Relaxed structures: In0.125Ga0.875As0.125Sb0.875/In0.25Al0.75As0.375Sb0.625 on GaSb(001)

Each layer is strained to the substrate's lattice, and an alloy is one quasirandom cell.

A superlattice of the two layers (Al19As14Ga21In8Sb34), relaxed in r2SCAN:
96
Lattice="8.6394 0 0 0 8.6394 0 0 0 36.3807" pbc="T T T"
Ga 8.626 4.34 0.583
Ga 4.325 4.434 0.639
In 0.072 8.624 0.744
Ga 4.246 8.553 0.809
Sb 2.143 4.321 2.144
Sb 6.49 4.357 2.186
As 2.235 8.634 2.273
Sb 6.408 8.611 2.328
Ga 2.16 6.55 3.641
Ga 2.173 2.084 3.673
Ga 6.473 2.19 3.755
Ga 6.491 6.452 3.808
Sb 4.274 6.474 5.238
Sb 0.019 2.148 5.285
Sb 4.302 2.16 5.266
Sb 0.055 6.489 5.256
Ga 4.276 4.332 6.77
Ga 0.042 4.351 6.817
Ga 0.021 8.605 6.838
Ga 4.295 8.621 6.791
Sb 6.443 4.418 8.281
Sb 6.453 8.531 8.314
Sb 2.195 4.338 8.376
Sb 2.181 8.623 8.401
Ga 2.187 2.18 9.886
In 6.455 2.161 9.91
Ga 2.26 6.46 9.974
Ga 6.346 6.468 9.978
Sb 8.635 6.403 11.389
Sb 0.107 2.238 11.474
As 4.287 6.484 11.476
Sb 4.212 2.15 11.552
Ga 4.293 4.43 12.945
Ga 0.022 4.347 13.029
Ga 4.21 8.529 12.996
In 0.116 8.612 13.078
Sb 6.458 4.33 14.514
Sb 6.374 8.627 14.529
Sb 2.182 4.357 14.559
As 2.278 8.596 14.584
Ga 2.206 2.048 15.986
Ga 2.195 6.585 16.043
Ga 6.444 2.141 16.057
Ga 6.459 6.495 16.051
Sb 8.638 6.543 17.543
Sb 0.022 2.088 17.551
Sb 4.305 2.104 17.618
Sb 4.335 6.518 17.606
Al 0.007 4.334 19.005
Al 4.322 4.32 19.062
Al 4.341 8.618 19.25
Al 8.63 8.61 19.231
As 2.168 8.529 20.55
Sb 6.494 4.317 20.587
Sb 2.154 4.418 20.556
As 6.484 8.632 20.622
Al 6.536 2.054 22.046
In 2.127 2.065 22.06
Al 2.179 6.586 22.102
Al 6.473 6.577 22.065
As 8.626 6.52 23.34
As 8.541 2.132 23.459
As 4.349 6.521 23.494
Sb 4.419 2.145 23.682
In 8.597 4.36 24.906
Al 4.354 4.504 25.021
In 8.596 8.61 24.957
Al 4.353 8.478 25.052
Sb 2.203 4.456 26.587
Sb 2.205 8.509 26.589
Sb 6.429 4.373 26.698
Sb 6.424 8.59 26.695
Al 6.457 2.143 28.192
In 2.193 2.152 28.172
Al 2.055 6.497 28.298
Al 6.586 6.499 28.3
As 8.627 6.522 29.732
Sb 8.564 2.131 29.812
Sb 4.334 6.517 29.753
Sb 4.406 2.106 29.873
Al 8.599 4.468 31.145
Al 4.365 4.35 31.261
Al 8.622 8.5 31.304
Al 4.347 8.582 31.445
Sb 2.136 4.447 32.655
As 2.123 8.495 32.672
Sb 6.511 4.365 32.809
As 6.529 8.575 32.78
In 2.051 2.076 34.121
Al 6.592 2.033 34.169
Al 2.155 6.571 34.253
Al 6.483 6.592 34.311
As 8.554 2.196 35.649
As 0.019 6.449 35.582
Sb 4.384 2.111 35.676
As 4.296 6.557 35.652
